Relaxed structures: ScSiSe3

Sheets with different numbers of (0001) layers were taken from layered ScSiSe3, stacked as in the bulk. Indices refer to the conventional cell of the ordered crystal (R-3). Each sheet stands free in vacuum, and its atoms and in-plane lattice relaxed.

ScSiSe3 (R-3), relaxed in rVV10:
{"group": "R-3", "cell": {"a": 6.569, "c": 19.939}, "sites": [["Sc", "6c", 0, 0, 0.1664], ["Se", "18f", 0.0002, 0.3419, 0.4129], ["Si", "6c", 0, 0, 0.443]]}

A sheet of ScSiSe3 (R-3), 1 layer, relaxed in r2SCAN+D3(BJ):
10
Lattice="6.4854 0 0 -3.2427 5.6165 0 0 0 16.4726" pbc="T T F"
Se 4.345 0.036 6.519
Se 1.102 1.836 6.519
Se 4.281 3.744 6.519
Si 0 3.744 7.115
Sc 0 0 8.236
Sc 3.243 1.872 8.236
Si 0 3.744 9.358
Se 2.141 0.036 9.954
Se 5.383 1.836 9.954
Se 2.204 3.744 9.954

A sheet of ScSiSe3 (R-3), 1 layer, relaxed in rVV10:
10
Lattice="6.5601 0 0 -3.28 5.6812 0 0 0 16.4726" pbc="T T F"
Se 4.401 0.047 6.495
Se 1.12 1.847 6.495
Se 4.319 3.788 6.495
Si 0 3.787 7.102
Sc 0 0 8.236
Sc 3.28 1.894 8.236
Si 0 3.787 9.37
Se 2.16 0.047 9.977
Se 5.44 1.847 9.977
Se 2.241 3.787 9.977

A sheet of ScSiSe3 (R-3), 2 layers, relaxed in r2SCAN+D3(BJ):
20
Lattice="6.4839 0 0 -3.242 5.6153 0 0 0 23.1205" pbc="T T F"
Se 4.342 0.036 6.513
Se 1.102 1.837 6.513
Se 4.282 3.742 6.513
Si 0 3.744 7.114
Sc 0 0 8.224
Sc 3.242 1.872 8.229
Si 0 3.744 9.358
Se 2.137 0.039 9.942
Se 5.381 1.831 9.942
Se 2.207 3.745 9.942
Se 1.103 1.912 13.178
Se -2.137 3.704 13.178
Se 1.035 5.614 13.178
Si 0 0 13.763
Sc 3.242 1.872 14.891
Sc 0 3.744 14.896
Si 0 0 16.007
Se 2.202 0.001 16.608
Se 5.382 1.906 16.608
Se 2.142 3.708 16.608

A sheet of ScSiSe3 (R-3), 2 layers, relaxed in rVV10:
20
Lattice="6.5643 0 0 -3.2822 5.6849 0 0 0 23.1205" pbc="T T F"
Se 4.401 0.046 6.488
Se 1.121 1.85 6.488
Se 4.324 3.789 6.488
Si 0 3.79 7.097
Sc 0 0 8.223
Sc 3.282 1.895 8.228
Si 0 3.79 9.367
Se 2.159 0.049 9.966
Se 5.442 1.845 9.966
Se 2.245 3.79 9.966
Se 4.319 0 13.155
Se 1.122 1.945 13.155
Se -2.159 3.74 13.155
Si 0 0 13.754
Sc 3.282 1.895 14.893
Sc 0 3.79 14.898
Si 0 0 16.023
Se 2.241 0.001 16.633
Se 5.443 1.94 16.633
Se 2.163 3.744 16.633

A sheet of ScSiSe3 (R-3), 4 layers, relaxed in r2SCAN+D3(BJ):
40
Lattice="6.4847 0 0 -3.2424 5.6159 0 0 0 36.4164" pbc="T T F"
Se 4.342 0.036 6.531
Se 1.102 1.837 6.531
Se 4.283 3.743 6.531
Si 0 3.744 7.13
Sc 0 0 8.242
Sc 3.242 1.872 8.247
Si 0 3.744 9.374
Se 2.138 0.039 9.958
Se 5.382 1.833 9.958
Se 2.207 3.745 9.958
Se 1.101 1.911 13.182
Se -2.138 3.707 13.182
Se 1.037 5.614 13.182
Si 0 0 13.77
Sc 3.242 1.872 14.888
Sc 0 3.744 14.897
Si 0 0 16.015
Se 2.205 0.002 16.602
Se 5.38 1.909 16.602
Se 2.141 3.705 16.602
Se 1.037 1.87 19.815
Se -2.141 3.783 19.815
Se 1.104 5.579 19.815
Si 3.242 1.872 20.402
Sc 0 0 21.529
Sc 0 3.744 21.52
Si 3.242 1.872 22.646
Se -1.037 1.874 23.234
Se 2.138 3.781 23.234
Se -1.101 5.577 23.234
Se 4.345 0.039 26.458
Se 1.104 1.833 26.458
Se 4.278 3.743 26.458
Si 0 3.744 27.043
Sc 0 0 28.17
Sc 3.242 1.872 28.174
Si 0 3.744 29.286
Se 2.14 0.034 29.885
Se 5.385 1.836 29.885
Se 2.202 3.745 29.885
